Relaxed surfaces of Bi2O3 (P-421c)

Miller indices refer to the conventional cell with roughly a = 7.8 Å, c = 5.6 Å. A slab's termination, or an adsorbate's site, needn't be the most stable one. Unless it was free, the lattice is the bulk crystal's, which may come from another functional.

A (101) slab (24 Bi and 36 O atoms), relaxed in r2SCAN:
60
Lattice="7.8543 0 0 0 9.6656 0 0 0 28.0478" pbc="T T F"
Bi 7.794 0.645 7.394
O 0.128 8.304 7.726
Bi 5.983 4.097 8.376
O 6.085 1.105 8.489
Bi 1.963 3.89 8.534
O 1.36 1.403 8.711
O 1.784 5.999 8.666
O 6.109 6.081 8.87
O 4.004 3.966 8.986
Bi 3.945 7.231 9.399
Bi 0.234 7.253 9.491
O 2.192 8.307 10.2
O 6.566 3.475 10.262
Bi 5.949 0.936 10.601
O 1.74 3.745 10.581
O 7.704 9.495 10.56
O 5.037 8.609 10.67
Bi 1.756 0.657 10.788
O 3.891 6.139 11.213
Bi 3.8 4.114 11.739
Bi 7.762 4.127 11.933
O 0.027 2.047 12.223
Bi 5.835 7.54 12.628
O 5.685 4.474 12.973
Bi 2.063 7.161 12.964
O 1.516 9.403 13.019
O 2.579 4.821 13.33
O 6.184 9.524 13.307
O 3.967 7.82 13.565
Bi 4.071 0.916 13.998
Bi 0.144 1.001 14.049
O 0.04 3.763 14.483
O 2.256 2.059 14.741
O 6.506 6.762 14.718
O 5.443 2.18 15.029
Bi 5.99 4.422 15.084
O 1.758 7.109 15.075
Bi 1.907 4.043 15.419
O 3.954 9.536 15.825
Bi 3.835 7.456 16.115
Bi 7.728 7.469 16.309
O 7.819 5.444 16.835
Bi 5.683 1.26 17.26
Bi 2.022 0.982 17.447
O 1.11 2.975 17.377
O 3.776 2.088 17.488
O 5.667 7.838 17.467
O 6.119 3.277 17.847
O 2.639 8.109 17.786
Bi 4.162 4.33 18.557
Bi 0.018 4.353 18.649
O 0.077 7.617 19.061
O 2.182 5.502 19.178
O 5.287 0.515 19.337
O 5.711 5.585 19.382
Bi 5.89 7.694 19.514
O 2.158 0.813 19.559
Bi 2.056 7.486 19.672
O 4.055 3.279 20.322
Bi 3.866 1.273 20.654

A (110) slab (16 Bi and 24 O atoms), relaxed in r2SCAN with the first 12 atoms held:
40
Lattice="5.6333 0 0 0 11.1076 0 0 0 25.205" pbc="T T F"
Bi 1.368 1.285 11.014
Bi 4.184 4.269 11.014
Bi 1.449 7.142 11.318
Bi 4.266 9.52 11.318
O 5.365 7.721 12.421
O 2.549 8.94 12.421
O 2.549 2.167 12.784
O 5.365 3.387 12.784
Bi 4.266 1.588 13.887
Bi 1.449 3.966 13.887
Bi 4.184 6.838 14.191
Bi 1.368 9.823 14.191
O 2.014 7.452 7.535
O 4.831 9.21 7.535
Bi 3.989 7.292 8.17
Bi 1.172 9.37 8.17
Bi 4.144 1.191 8.738
Bi 1.328 4.363 8.738
O 0.284 0.289 9.248
O 3.101 5.265 9.248
O 2.244 2.781 9.832
O 5.06 2.773 9.832
O 3.321 8.22 9.973
O 0.505 8.441 9.973
O 3.128 0.247 10.323
O 0.312 5.307 10.323
O 0.312 5.8 14.881
O 3.128 10.861 14.881
O 0.505 2.666 15.232
O 3.321 2.887 15.232
O 2.244 8.327 15.373
O 5.06 8.334 15.373
O 3.101 5.842 15.957
O 0.284 10.819 15.957
Bi 1.328 6.745 16.467
Bi 4.144 9.917 16.467
Bi 1.172 1.738 17.035
Bi 3.989 3.816 17.035
O 4.831 1.898 17.67
O 2.014 3.656 17.67
